Relaxed structures from a DFT study of the aqueous cleavage of the In-O bond of In(OH)2(H2O)-OIn(OH)2(H2O) (a cluster model of In2O3) by OH⁻; 3 further explicit waters, hydrolysis

They can include metastable forms and fragments. Learned potentials proposed many of the starting structures.

The reactants' complex (15 H, 2 In and 11 O atoms, charge -1, singlet), relaxed in B3LYP-D4 in a continuum of water:
28
pbc="F F F"
O -3.183 1.947 1.275
In -1.642 1.126 0.151
O -0.326 2.557 1.406
O -0.662 1.97 -1.509
O -0.308 -0.359 0.958
In 1.83 -0.173 0.757
O 1.476 0.45 -1.45
O 2.393 -0.809 2.694
O 2.139 1.898 1.006
O 1.048 -2.23 -2.17
O 2.818 -1.757 -0.196
O -1.304 -2.441 -0.694
O -2.772 -0.304 -0.977
H -4.02 1.562 0.975
H -0.478 3.483 1.161
H -1.159 1.763 -2.315
H 0.667 1.054 -1.531
H 1.237 -0.387 -1.912
H 1.986 -0.223 3.349
H 0.669 2.379 1.256
H 2.637 2.046 1.824
H -0.586 -1.222 0.583
H 3.077 -2.416 0.466
H 1.726 -2.232 -1.442
H -1.969 -1.692 -0.845
H -1.822 -3.237 -0.508
H -3.665 -0.379 -0.607
H 0.194 -2.375 -1.705

The products' complex (15 H, 2 In and 11 O atoms, charge -1, singlet), relaxed in B3LYP-D4 in a continuum of water:
28
pbc="F F F"
O 1.641 1.323 -1.22
In -0.152 2.037 -0.447
O -1.136 1.381 -2.412
O 0.922 2.133 1.584
O -1.742 1.042 0.455
In 1.12 -1.946 0.911
O 2.565 -3.328 1.478
O 1.292 -1.382 -1.066
O -0.717 -2.91 1.094
O -2.604 -1.435 -0.143
O 1.213 -0.322 2.237
O -1.014 -1.239 -2.382
O -0.371 4.08 -0.694
H 2.365 1.584 -0.632
H -0.665 1.718 -3.19
H 0.382 2.556 2.269
H 1.059 1.159 1.888
H 3.445 -2.948 1.332
H 1.489 -0.411 -1.108
H -0.894 -3.127 2.022
H -1.092 0.369 -2.475
H -1.63 1.086 1.417
H 1.932 -0.46 2.871
H -2.322 -0.509 0.092
H -0.135 -1.357 -1.91
H -1.676 -1.394 -1.664
H -1.312 4.309 -0.665
H -1.962 -2.008 0.356
